Relaxed surfaces of Ag2MgSiTe4 (I-4)

Miller indices refer to the conventional cell with roughly a = 6.3 Å, c = 12.3 Å. A slab's termination, or an adsorbate's site, needn't be the most stable one. Unless it was free, the lattice is the bulk crystal's, which may come from another functional.

A (211) slab (8 Ag, 4 Mg, 4 Si and 16 Te atoms), relaxed in r2SCAN+rVV10 with the first 13 atoms held:
32
Lattice="7.5788 0 0 -0.3914 11.7398 0 0 0 26.1483" pbc="T T F"
Te 2.003 9.276 11.026
Si 7.187 10.025 11.346
Te 1.093 4.976 11.87
Ag 6.055 5.826 12.038
Te 7.518 0.618 12.322
Ag 4.922 1.627 12.729
Te 6.026 8.433 12.932
Mg 3.398 9.167 13.42
Te 4.66 4.22 13.791
Si 2.265 4.968 14.111
Te 3.358 11.659 14.634
Ag 1.133 0.769 14.802
Te 2.204 7.301 15.086
Te 7.365 3.08 8.243
Ag 6.773 0.559 8.743
Te 6.153 9.703 9.071
Te 5.066 6.188 9.325
Si 5.301 3.796 9.4
Te 3.789 1.955 10.085
Ag 3.947 10.997 10.063
Ag 2.793 6.653 10.645
Mg 1.122 2.516 10.691
Ag 6.965 8.121 15.615
Te 1.014 3.415 15.674
Mg 5.931 4.409 16.341
Te 7.137 10.879 16.736
Ag 4.167 7.89 16.913
Si 4.765 11.694 16.872
Mg 2.319 0.833 17.289
Te 4.763 2.237 17.834
Te 6.334 6.616 17.798
Te 3.313 10.23 18.253

A (101) slab (12 Ag, 6 Mg, 6 Si and 24 Te atoms), relaxed in r2SCAN+rVV10 with the first 26 atoms held:
48
Lattice="7.5788 0 0 -2.2653 11.5259 0 0 0 31.2938" pbc="T T F"
Mg 3.789 5.241 11.423
Mg -1.133 11.004 11.423
Te 1.161 4.566 11.991
Te 3.818 10.329 11.991
Ag 4.922 1.225 12.831
Ag 0 6.988 12.831
Te 2.326 0.55 13.684
Te 4.983 6.313 13.684
Ag 1.133 2.972 14.239
Ag 3.789 8.735 14.239
Te 6.095 2.571 15.007
Te 1.173 8.334 15.007
Si 4.922 4.719 15.647
Si 0 10.482 15.647
Te 2.527 4.2 16.275
Te 5.184 9.963 16.275
Mg 6.055 0.703 17.055
Mg 1.133 6.466 17.055
Te 3.426 0.028 17.622
Te 6.083 5.791 17.622
Ag 2.265 2.45 18.463
Ag 4.922 8.212 18.463
Te -0.33 1.775 19.316
Te 2.326 7.538 19.316
Ag 6.055 4.196 19.87
Ag 1.133 9.959 19.87
Te 2.439 10.372 7.832
Te 0.08 4.886 7.901
Ag 6.894 0.173 8.439
Ag 4.196 1.187 9.058
Ag -1.154 6.902 9.214
Te 3.711 6.984 9.292
Te 1.39 1.438 9.445
Si 0.064 3.58 9.923
Si 2.657 9.133 10.02
Te 5.265 2.997 10.716
Te 0.232 8.729 10.698
Te 3.464 3.712 20.643
Te -1.557 9.61 20.607
Mg 2.315 1.201 20.972
Si 2.134 5.784 21.195
Si 7.013 0.212 21.342
Mg 5.48 7.034 21.376
Te 4.61 0.025 22.109
Te -0.141 5.24 22.058
Ag 2.423 8.92 22.238
Te 0.742 1.091 23.201
Te 3.417 6.645 23.185

A (321) slab (12 Ag, 6 Mg, 6 Si and 24 Te atoms), relaxed in r2SCAN+rVV10 with the first 21 atoms held:
48
Lattice="7.5788 0 0 1.8739 18.6292 0 0 0 26.1587" pbc="T T F"
Te 1.093 5.614 11.08
Ag 6.055 6.479 11.12
Te 4.268 16.761 11.349
Te 6.026 9.19 11.617
Si 1.874 17.548 11.555
Mg 3.398 9.989 11.991
Te 7.518 1.371 12.174
Ag 4.922 2.429 12.426
Te 3.358 12.633 12.822
Ag 8.32 13.498 12.862
Te 4.66 5.151 13.091
Si 2.265 5.939 13.297
Te 8.292 16.209 13.359
Mg 5.663 17.008 13.733
Te 2.204 8.39 13.916
Ag 7.187 9.448 14.168
Te 3.75 1.023 14.564
Ag 1.133 1.888 14.604
Te 6.925 12.17 14.833
Si 4.531 12.958 15.039
Te 1.104 4.599 15.102
Te 7.311 3.431 7.921
Te 4.905 6.674 8.431
Ag 6.577 1.003 8.788
Si 5.464 4.459 9.278
Te 8.323 17.032 9.387
Te 2.071 10.035 9.488
Te 3.837 2.551 9.73
Ag 2.65 7.381 9.751
Te 7.346 13.189 10.167
Mg 1.175 2.978 10.279
Ag 6.212 18.528 10.413
Si 7.544 10.795 10.516
Ag 5.1 14.074 11.342
Mg 6.009 5.654 15.555
Te 4.358 15.423 15.621
Ag 4.165 9.156 15.653
Ag 9.16 16.388 16.053
Te 6.456 8.123 16.506
Te 7.541 0.591 16.784
Si 5.162 1.398 16.758
Te 3.404 11.619 16.796
Mg 8.664 13.217 16.763
Mg 2.351 2.352 17.028
Ag 6.316 16.323 17.301
Te 4.809 3.806 17.379
Te 3.704 0.205 18.379
Te 8.487 15.252 18.45

A (213) slab (10 Ag, 5 Mg, 5 Si and 20 Te atoms), relaxed in r2SCAN+rVV10 with the first 15 atoms held:
40
Lattice="7.5788 0 0 2.6567 13.9388 0 0 0 25.6684" pbc="T T F"
Mg 1.133 1.229 10.692
Te 5.184 12.78 10.894
Ag 4.922 3.395 11.274
Te 6.083 0.84 11.484
Ag 1.133 5.562 11.856
Te 2.326 3.123 12.327
Si 4.922 7.729 12.439
Te 6.095 5.506 12.721
Mg 8.711 9.896 13.021
Te 2.527 7.508 13.222
Ag 4.922 12.062 13.603
Te 6.083 9.507 13.812
Ag 6.055 0.29 14.185
Te 2.326 11.79 14.656
Si 2.265 2.457 14.767
Te 7.598 13.578 7.63
Te 1.123 2.149 8.094
Ag 3.851 2.01 8.431
Te 5.236 4.359 8.489
Te 1.388 6.184 8.888
Si 7.626 4.078 9.247
Ag 7.58 8.277 9.854
Te 4.863 8.233 9.969
Si 7.555 13.057 9.978
Ag 3.731 10.68 10.164
Mg 3.69 5.72 10.396
Te 8.649 10.75 10.368
Te 3.432 0.235 15.16
Te 7.368 2.492 15.276
Mg 5.912 4.963 15.545
Ag 1.954 6.59 15.905
Te 3.325 4.137 16.277
Mg 5.059 11.857 16.502
Ag 5.821 8.846 16.614
Ag 7.451 0.471 16.972
Si 9.577 10.812 17.048
Te 7.167 6.556 17.279
Te 3.177 8.643 17.373
Te 7.229 10.871 17.918
Te 3.257 12.42 18.545

A (110) slab (6 Ag, 3 Mg, 3 Si and 12 Te atoms), relaxed in r2SCAN+rVV10 with the first 8 atoms held:
24
Lattice="7.5788 0 0 -2.2653 7.2323 0 0 0 25.7975" pbc="T T F"
Te 6.406 0.849 11.687
Ag 3.789 0 11.857
Mg -1.133 3.616 11.857
Te 1.496 4.481 12.027
Ag 0 0 14.101
Te 2.596 1.088 14.091
Si 2.657 3.616 14.101
Te 5.051 4.43 14.11
Te 1.741 4.284 6.782
Te 6.48 0.877 7.591
Mg 1.85 6.649 7.986
Ag -0.44 3.596 8.171
Ag 2.35 3.763 9.396
Te 2.403 0.864 9.632
Si -2.236 7.217 9.611
Te 5.143 4.684 9.652
Te 1.517 4.565 16.156
Mg 4.002 0.12 16.295
Te 6.58 1.156 16.508
Ag -1.254 4.237 16.579
Si -1.801 6.748 17.701
Ag 3.109 3.164 17.915
Te 2.541 0.548 18.667
Te 5.139 4.742 19.008

A (114) slab (10 Ag, 5 Mg, 5 Si and 20 Te atoms), relaxed in r2SCAN+rVV10 with the first 16 atoms held:
40
Lattice="8.9744 0 0 4.4872 10.8555 0 0 0 25.7908" pbc="T T F"
Te 6.561 7.969 10.946
Te 11.388 7.952 10.957
Ag 6.731 10.719 11.017
Mg 11.218 10.719 11.017
Te 8.984 0.907 12.249
Ag 4.487 3.436 12.279
Si 8.974 3.436 12.279
Te 4.477 0.627 12.44
Te 6.901 4.243 13.482
Te 2.074 4.259 13.471
Mg 6.731 7.009 13.542
Ag 11.218 7.009 13.542
Te 8.984 8.053 14.774
Ag 4.487 10.582 14.804
Si 8.974 10.582 14.804
Te 4.477 7.773 14.965
Te 8.81 8.244 7.149
Te 4.467 7.667 7.349
Si 9.086 10.401 8.017
Te 6.816 0.619 8.316
Te 2.642 1.077 8.281
Ag 5.253 10.014 8.347
Ag 6.662 3.095 9.393
Te 4.423 4.549 9.648
Si 4.471 7.113 9.698
Ag 8.998 7.128 9.753
Te 9.105 4.243 9.88
Mg 2.447 2.792 10.533
Te 2.42 0.658 15.916
Te 6.504 0.623 16.013
Ag 7.473 3.804 16.105
Mg 2.086 3.51 16.292
Mg 11.188 8.788 16.461
Te 4.707 4.078 16.9
Si 4.604 6.497 17.335
Ag 6.781 9.471 17.556
Ag 8.989 5.785 17.8
Te 9.112 3.054 18.052
Te 11.461 7.16 18.56
Te 6.637 7.123 18.681

A (312) slab (12 Ag, 6 Mg, 6 Si and 24 Te atoms), relaxed in r2SCAN+rVV10 with the first 20 atoms held:
48
Lattice="7.5788 0 0 -3.0482 17.0224 0 0 0 27.7452" pbc="T T F"
Te 3.37 12.828 12.319
Te 4.469 16.8 12.354
Te 2.003 8.532 12.482
Te 1.093 4.152 12.616
Ag 4.922 0.707 12.919
Ag 6.055 4.963 12.919
Si -0.391 9.218 12.919
Mg 0.741 13.474 12.919
Te 6.026 7.39 14.226
Te -0.453 11.362 14.261
Te 4.66 3.093 14.388
Te 0.701 15.736 14.522
Si 2.265 3.78 14.826
Mg 3.398 8.035 14.826
Ag 4.531 12.291 14.826
Ag -1.915 16.547 14.826
Te 1.104 1.951 16.132
Te 2.204 5.923 16.167
Te 4.268 14.677 16.295
Te 3.358 10.297 16.429
Ag 6.951 0.167 8.682
Te -0.225 2.773 8.661
Te 3.54 14.569 8.679
Ag 1.452 15.956 9.681
Si 5.28 3.314 9.898
Te 5.068 5.675 10.276
Ag -1.098 11.668 10.345
Te 3.75 1.427 10.376
Te -0.577 14.223 10.539
Te -1.414 9.102 10.604
Si 4.527 14.671 11
Mg 1.075 1.935 11.052
Ag 3.91 10.318 11.511
Ag 2.787 6.005 11.65
Ag -0.616 6.462 16.766
Ag 0.567 11.106 16.794
Si 1.864 15.447 16.804
Mg 6.039 2.691 16.906
Ag 4.21 5.984 17.988
Te 4.864 0.418 18.174
Te 0.775 13.525 18.177
Te -0.451 9.004 18.308
Mg -1.972 13.496 18.308
Si 4.746 9.731 18.603
Te 6.376 4.659 18.724
Mg 1.933 10.498 19.116
Te 3.3 8.069 19.726
Te 4.398 11.776 20.061

A (305) slab (14 Ag, 7 Mg, 7 Si and 28 Te atoms), relaxed in r2SCAN+rVV10 with the first 21 atoms held:
56
Lattice="6.3458 0 0 -3.1729 24.2366 0 0 0 25.2568" pbc="T T F"
Te 1.7 11.172 10.746
Ag 0 9.003 10.798
Te 1.459 6.676 11.032
Si 0 4.617 11.198
Te 1.473 2.568 11.354
Mg 0 0.232 11.598
Te -1.459 22.29 11.66
Ag 3.173 20.083 11.997
Te -1.473 17.867 12.345
Ag 3.173 15.697 12.397
Te -1.713 13.371 12.631
Si 3.173 11.312 12.797
Te 4.646 9.262 12.953
Mg 3.173 6.926 13.197
Te 4.886 4.747 13.259
Ag 3.173 2.54 13.597
Te 4.872 0.324 13.944
Ag 0 22.391 13.996
Te 1.459 20.065 14.23
Si 0 18.006 14.396
Te 1.473 15.956 14.552
Te -0.928 21.921 7.276
Te -1.713 17.512 7.761
Te -1.602 13.471 7.99
Te -1.112 8.943 8.212
Ag 3.663 20.078 8.232
Ag 3.261 23.11 8.182
Si 3.584 15.491 8.693
Te 5.26 4.621 8.966
Mg 3.873 10.984 9.099
Te 4.502 0.119 9.463
Ag 3.814 6.995 9.49
Si 0.014 22.188 9.599
Ag 3.508 2.792 9.669
Te 1.494 20.128 9.811
Mg -0.022 17.849 9.988
Te 1.601 15.535 10.111
Ag -0.119 13.238 10.391
Te 1.816 11.541 14.919
Mg -0.126 13.644 15.01
Ag -0.137 9.602 15.222
Te 1.733 7.1 15.593
Te 1.338 2.616 15.708
Ag -0.162 4.985 15.737
Mg 3.673 20.347 15.784
Si 0.024 0.427 16.008
Ag 3.708 15.694 16.155
Te -1.528 22.765 16.294
Te -1.254 18.151 16.539
Ag 4.06 11.376 16.57
Si 3.785 7.052 16.957
Mg 3.664 2.628 17.092
Te -1.299 13.732 17.411
Te 4.975 9.033 17.668
Te 5.051 0.544 18.082
Te 4.65 5.044 18.072

A (323) slab (14 Ag, 7 Mg, 7 Si and 28 Te atoms), relaxed in r2SCAN+rVV10 with the first 19 atoms held:
56
Lattice="11.7464 0 0 -4.6373 12.9606 0 0 0 25.4538" pbc="T T F"
Si 5.142 6.501 10.835
Te 4.314 4.118 11.027
Ag 0.983 7.891 11.239
Te 0.047 5.327 11.627
Ag -3.176 9.281 11.643
Te 7.476 6.692 11.792
Mg 4.412 10.671 12.047
Te 3.59 8.024 12.125
Si 0.253 12.061 12.451
Te -0.575 9.679 12.643
Ag 0.731 0.49 12.854
Te 6.903 10.888 13.242
Ag 8.318 1.88 13.258
Te 2.586 12.253 13.407
Te 3.337 0.624 13.741
Mg 4.159 3.271 13.662
Si 0 4.661 14.066
Te 10.918 2.278 14.258
Ag 7.587 6.051 14.47
Te 1.167 9.444 7.241
Te 1.184 5.07 7.643
Te -1.3 6.284 7.899
Te 5.236 7.123 8.432
Mg 2.454 7.406 8.608
Te -2.499 9.802 8.838
Si -0.291 8.407 9.067
Ag 2.175 11.081 9.184
Te 4.864 11.55 9.441
Ag 6.574 9.35 9.483
Te 0.818 1.156 9.977
Te 8.648 2.484 9.987
Ag 1.709 3.801 10.054
Te 0.26 12.883 10.102
Mg 9.365 5.144 10.348
Mg -2.345 11.868 10.667
Si 10.227 0.681 10.839
Ag 6.27 2.161 11.233
Te 6.626 3.303 14.946
Te 2.355 4.984 14.995
Ag 3.402 7.882 14.954
Te -1.45 6.36 15.255
Mg -0.583 9.158 15.447
Si 6.79 10.083 15.7
Te 5.994 7.736 16.001
Ag 2.549 11.945 16.239
Ag 2.73 0.041 16.424
Te 1.832 9.31 16.643
Si 7.041 1.493 16.746
Ag 2.085 2.979 16.704
Ag 8.981 4.53 16.673
Te -2.726 10.323 16.83
Te 5.256 11.648 16.939
Mg 10.982 1.253 17
Te 5.244 0.216 17.766
Te 8.735 2.446 18.316
Te 1.468 1.266 18.567

A (231) slab (12 Ag, 6 Mg, 6 Si and 24 Te atoms), relaxed in r2SCAN+rVV10 with the first 19 atoms held:
48
Lattice="7.5788 0 0 -1.8739 18.6292 0 0 0 24.4603" pbc="T T F"
Mg -0.741 15.66 10.249
Te 4.209 14.779 10.292
Ag 2.657 4.59 10.684
Te 0.061 3.537 10.956
Ag 4.181 12.15 11.12
Te 1.564 11.367 11.489
Si 0 1.081 11.555
Te 5.184 0.288 11.742
Te 6.474 7.76 12.034
Mg 1.524 8.641 11.991
Ag 3.048 16.2 12.426
Te 0.453 15.147 12.698
Ag 6.446 5.131 12.862
Te 3.829 4.348 13.231
Si 0.391 12.691 13.297
Te 5.576 11.898 13.484
Mg 3.789 1.621 13.733
Te 1.161 0.741 13.776
Ag 5.313 9.181 14.168
Te 2.59 17.509 7.255
Te 6.164 6.778 7.877
Te 3.372 3.349 8.219
Te 0.485 14.234 8.163
Ag 1.114 7.024 8.468
Ag 4.714 18.429 8.51
Si 2.558 15.492 8.576
Te 5.082 10.604 8.927
Ag 4.072 1.038 9.35
Mg 5.563 4.39 9.268
Ag -0.239 11.903 9.538
Si 5.39 8.268 9.775
Te -0.554 18.457 9.798
Te 3.057 7.329 10.172
Te 2.673 8.089 14.45
Mg 3.745 13.472 14.806
Ag -0.21 16.85 14.84
Te 4.458 16.147 14.914
Si 2.619 5.615 15.081
Ag 6.977 2.3 15.234
Te 0.161 4.949 15.356
Te 1.41 12.28 15.523
Ag 0.633 9.388 15.609
Si 2.613 17.392 16.079
Te 4.705 1.224 16.347
Mg 5.9 6.824 16.447
Te 5.921 9.426 16.917
Te 3.833 5.125 17.163
Te 0.893 16.266 17.266

A (125) slab (12 Ag, 6 Mg, 6 Si and 24 Te atoms), relaxed in r2SCAN+rVV10 with the first 18 atoms held:
48
Lattice="11.7464 0 0 3.1757 11.3089 0 0 0 25.2587" pbc="T T F"
Ag 8.066 9.673 10.653
Te 9.827 3.194 10.903
Mg 7.335 1.998 11.116
Te 12.113 6.589 11.39
Si 9.78 5.631 11.578
Te 3.085 10.152 11.911
Ag 12.225 9.265 12.041
Te 2.348 2.59 12.11
Ag 11.494 1.589 12.504
Te 4.684 6.419 12.755
Mg 2.192 5.222 12.967
Te 6.971 9.813 13.242
Si 4.637 8.856 13.43
Te 6.513 2.067 13.762
Ag 3.907 1.18 13.893
Te 8.952 5.815 13.961
Ag 6.351 4.814 14.356
Te 11.288 9.643 14.606
Te 12.333 8.053 7.173
Te 11.261 0.301 7.539
Te 4.973 7.842 7.864
Te 2.033 3.786 8.065
Si 12.561 10.243 8.158
Ag 2.766 6.387 8.364
Te 3.597 0.127 8.926
Ag 11.515 2.632 8.924
Mg 10.66 7.882 9.328
Mg 4.405 10.011 9.328
Te 5.67 3.549 9.608
Si 3.417 2.505 9.711
Te 8.242 6.858 9.977
Te 10.92 10.705 9.985
Ag 5.135 6.304 10.067
Mg 1.237 0.535 14.667
Ag 10.847 4.183 14.931
Mg 8.744 8.435 15.106
Te 10.483 1.582 15.273
Si 8.05 0.775 15.367
Ag 13.358 8.172 15.515
Te 13.144 5.431 15.672
Te 4.059 9.287 15.839
Si 3.36 4.01 16.338
Te 3.01 1.612 16.581
Ag 6.046 7.676 16.734
Te 5.431 4.949 17.062
Ag 9.28 10.104 17.623
Te 7.364 1.118 17.667
Te 8.536 7.583 17.673

A (116) slab (12 Ag, 6 Mg, 6 Si and 24 Te atoms), relaxed in r2SCAN+rVV10 with the first 16 atoms held:
48
Lattice="8.9744 0 0 0 14.7823 0 0 0 24.2095" pbc="T T F"
Te 2.413 13.809 10.916
Te 6.561 13.827 10.908
Te 0.01 6.647 10.986
Te 4.477 6.337 11.126
Mg 2.244 1.742 11.448
Ag 6.731 1.742 11.448
Si 0 9.133 11.448
Ag 4.487 9.133 11.448
Te 4.497 2.56 12.84
Te 2.074 9.74 12.762
Te 6.901 9.722 12.77
Te 8.965 2.251 12.98
Ag 0 5.047 13.302
Si 4.487 5.047 13.302
Ag 2.244 12.438 13.302
Mg 6.731 12.438 13.302
Te 5.921 7.038 7.038
Te 3.12 7.101 7.013
Te 8.967 0.06 7.185
Te 4.514 14.245 7.286
Ag 6.799 9.189 8.329
Si 8.906 2.051 8.412
Ag 4.196 1.863 8.452
Mg 2.506 9.229 8.643
Te 6.776 3.171 9.009
Te 1.969 3.336 9.167
Te 0.073 10.406 9.239
Te 4.669 10.759 9.155
Mg 6.699 5.972 9.509
Ag 2.246 6.27 9.451
Si 4.487 13.287 9.497
Ag 8.97 13.316 9.569
Mg 6.741 3.054 14.608
Te 2.42 5.835 14.568
Te 6.497 5.744 14.686
Te 0.031 13.098 14.732
Te 4.489 12.743 14.87
Si 0.118 0.774 15.254
Ag 6.965 8.597 15.326
Ag 4.712 0.73 15.369
Mg 2.08 8.683 15.357
Ag 2.277 3.615 15.943
Ag 8.197 11.015 16.489
Si 5.734 11.165 16.467
Te 2.173 1.11 16.651
Te 7.121 1.424 16.696
Te 4.5 9.048 16.693
Te 0.078 8.514 17.102

A (121) slab (8 Ag, 4 Mg, 4 Si and 16 Te atoms), relaxed in r2SCAN+rVV10 with the first 13 atoms held:
32
Lattice="7.5788 0 0 0.3914 11.7398 0 0 0 25.0683" pbc="T T F"
Te 3.829 5.194 10.446
Ag 5.313 10.113 10.655
Te 2.718 9.112 11.08
Mg 3.789 2.573 11.346
Te 1.161 1.708 11.52
Si 2.657 6.772 12.038
Te 0.262 6.016 12.34
Ag 1.524 10.971 12.729
Te 6.486 10.251 13.21
Ag 7.579 3.43 13.42
Te 4.983 2.429 13.845
Mg 6.446 7.629 14.111
Te 3.818 6.765 14.285
Te 1.475 11.737 7.727
Te 7.121 3.832 7.97
Ag 3.893 10.522 8.333
Te 5.934 8.409 8.442
Ag 1.652 4.911 9.025
Si 7.518 1.696 9.252
Mg 0.546 9.658 9.296
Te 5.093 0.977 9.498
Ag 6.584 6.014 9.755
Si 4.896 0.054 14.834
Te 2.852 11.117 15.222
Ag 2.012 8.461 15.478
Mg 0.468 1.263 15.701
Ag 4.393 4.438 15.694
Te 1.419 3.848 15.893
Te 7.324 7.662 16.779
Si 7.128 5.182 16.861
Te 6.445 11.712 17.001
Te 5.416 4.24 18.21

A (215) slab (12 Ag, 6 Mg, 6 Si and 24 Te atoms), relaxed in r2SCAN+rVV10 with the first 18 atoms held:
48
Lattice="11.7464 0 0 -3.1757 11.3089 0 0 0 25.1886" pbc="T T F"
Te 8.141 6.977 10.583
Si 1.462 2.453 10.903
Te -0.879 3.393 11.087
Ag 0.731 10.129 11.366
Te 1.43 0.013 11.566
Ag 3.176 6.495 11.829
Te 0.583 7.515 12.227
Mg 5.621 2.862 12.292
Te 2.999 3.753 12.434
Si 4.89 10.538 12.755
Te 5.725 0.168 12.939
Ag 7.335 6.904 13.217
Te 4.858 8.097 13.418
Ag 9.78 3.271 13.68
Te 7.187 4.29 14.079
Mg -2.697 10.946 14.143
Te 9.603 0.528 14.286
Si -0.253 7.313 14.606
Te -2.36 10.069 7.333
Te -0.167 6.528 7.801
Si -0.396 8.968 8.041
Te 1.859 2.565 8.458
Te 1.687 10.212 8.588
Ag 2.085 5.252 8.756
Ag 4.325 1.577 8.933
Si 6.583 5.709 9.009
Te 4.276 6.76 9.125
Te 6.449 3.198 9.642
Ag 8.364 9.694 9.926
Ag 8.78 1.975 10.176
Te 5.644 10.586 10.338
Mg -0.991 6.063 10.415
Mg 3.34 8.989 10.544
Te 9.107 8.207 14.872
Ag 2.548 2.904 14.997
Te -0.101 4.867 15.259
Ag 4.18 0.111 15.43
Mg 9.087 5.44 15.908
Mg 3.8 7.809 16.096
Te 1.101 8.668 16.19
Te 1.644 0.777 16.305
Ag 7.909 0.172 16.415
Te 3.764 5.002 16.429
Si 6.033 3.999 16.453
Ag 7.245 7.6 16.999
Te 5.781 1.627 17.187
Te 5.323 9.246 17.826
Te 7.586 5.084 18.115

A (112) slab (6 Ag, 3 Mg, 3 Si and 12 Te atoms), relaxed in r2SCAN+rVV10 with the first 12 atoms held:
24
Lattice="7.5788 0 0 0 8.9744 0 0 0 25.0258" pbc="T T F"
Te 2.527 8.965 10.543
Te 6.083 2.074 10.594
Te 6.095 6.901 10.578
Te 2.326 4.497 10.816
Ag 2.265 0 13.345
Ag 6.055 2.244 13.345
Si 2.265 4.487 13.345
Mg 6.055 6.731 13.345
Te 3.438 2.413 14.194
Te 7.45 4.477 14.159
Te 3.426 6.561 14.21
Te 7.249 0.01 14.432
Te 4.958 0.029 7.142
Si 4.916 0.006 9.476
Mg 1.113 2.176 10.034
Ag 1.109 6.782 10.154
Ag 4.987 4.487 10.282
Mg 2.847 1.689 16.779
Ag 2.831 7.328 16.76
Ag 0.207 4.704 16.877
Si 7.021 0.047 16.971
Te 4.669 0.012 17.933
Te 0.47 2.148 18.016
Te 0.526 7.077 18.165
